Relaxed crystal structures

RbLiHfS3 (Cmcm), relaxed in r2SCAN:
{"group": "Cmcm", "cell": {"a": 3.789, "b": 14.519, "c": 9.967}, "sites": [["Rb", "4c", 0, 0.2625, 0.25], ["Li", "4c", 0, 0.543, 0.25], ["Hf", "4a", 0, 0, 0], ["S", "4c", 0, 0.9516, 0.25], ["S", "8f", 0, 0.3839, 0.5434]]}

RbCuHfS3 (Cmcm), relaxed in r2SCAN:
{"group": "Cmcm", "cell": {"a": 3.737, "b": 14.744, "c": 9.772}, "sites": [["Rb", "4c", 0, 0.2569, 0.25], ["Cu", "4c", 0, 0.5358, 0.25], ["Hf", "4a", 0, 0, 0], ["S", "4c", 0, 0.9424, 0.25], ["S", "8f", 0, 0.3847, 0.5504]]}

Rb2Cu2HfSe4 (P42/mcm), relaxed in r2SCAN:
{"group": "P4_2/mcm", "cell": {"a": 5.888, "c": 13.991}, "sites": [["Rb", "4j", 0.2569, 0.2569, 0.5], ["Cu", "4e", 0, 0.5, 0.25], ["Hf", "2b", 0, 0, 0.25], ["Se", "8o", 0.2501, 0.2501, 0.1504]]}

Rb2Cu2HfTe4 (P42/mcm), relaxed in r2SCAN:
{"group": "P4_2/mcm", "cell": {"a": 6.202, "c": 15.017}, "sites": [["Rb", "4j", 0.2477, 0.2477, 0.5], ["Cu", "4e", 0, 0.5, 0.25], ["Hf", "2b", 0, 0, 0.25], ["Te", "8o", 0.2567, 0.2567, 0.1491]]}

HfSnS3 (Pnma), relaxed in r2SCAN:
{"group": "Pnma", "cell": {"a": 9.404, "b": 3.708, "c": 14.174}, "sites": [["Sn", "4c", -0.0541, 0.25, 0.1689], ["Hf", "4c", 0.3435, 0.25, 0.9497], ["S", "4c", 0.2358, 0.25, 0.7867], ["S", "4c", 0.3224, 0.25, 0.5032], ["S", "4c", 0.4845, 0.25, 0.1046]]}

Rb2Ag2HfTe4 (P42/mcm), relaxed in r2SCAN:
{"group": "P4_2/mcm", "cell": {"a": 6.521, "c": 15.068}, "sites": [["Rb", "4j", 0.2548, 0.2548, 0.5], ["Ag", "4e", 0, 0.5, 0.25], ["Hf", "2b", 0, 0, 0.25], ["Te", "8o", 0.2388, 0.2388, 0.1415]]}

LiCu3HfTe4 (P-43m), relaxed in r2SCAN:
{"group": "P-43m", "cell": {"a": 6.163}, "sites": [["Li", "1b", 0.5, 0.5, 0.5], ["Cu", "3d", 0.5, 0, 0], ["Hf", "1a", 0, 0, 0], ["Te", "4e", 0.2515, 0.2515, 0.2515]]}

K2Cu2HfTe4 (P42/mcm), relaxed in r2SCAN:
{"group": "P4_2/mcm", "cell": {"a": 6.138, "c": 14.662}, "sites": [["K", "4j", 0.2446, 0.2446, 0.5], ["Cu", "4e", 0, 0.5, 0.25], ["Hf", "2b", 0, 0, 0.25], ["Te", "8o", 0.2578, 0.2578, 0.1453]]}

K2Cu2HfTe4 (C222), relaxed in r2SCAN:
{"group": "C222", "cell": {"a": 6.147, "b": 14.576, "c": 6.146}, "sites": [["K", "4k", 0.25, 0.25, 0.7556], ["Cu", "2b", 0, 0.5, 0], ["Cu", "2d", 0, 0, 0.5], ["Hf", "2a", 0, 0, 0], ["Te", "8l", 0.2574, 0.105, 0.2576]]}

K2Cu2HfTe4 (C2/m), relaxed in r2SCAN:
{"group": "C2/m", "cell": {"a": 15.58, "b": 4.19, "c": 8.324, "beta": 109.84}, "sites": [["K", "4i", 0.8652, 0, 0.4356], ["Cu", "4i", 0.3083, 0, 0.0088], ["Hf", "2a", 0, 0, 0], ["Te", "4i", 0.4792, 0, 0.2279], ["Te", "4i", 0.1956, 0, 0.1856]]}
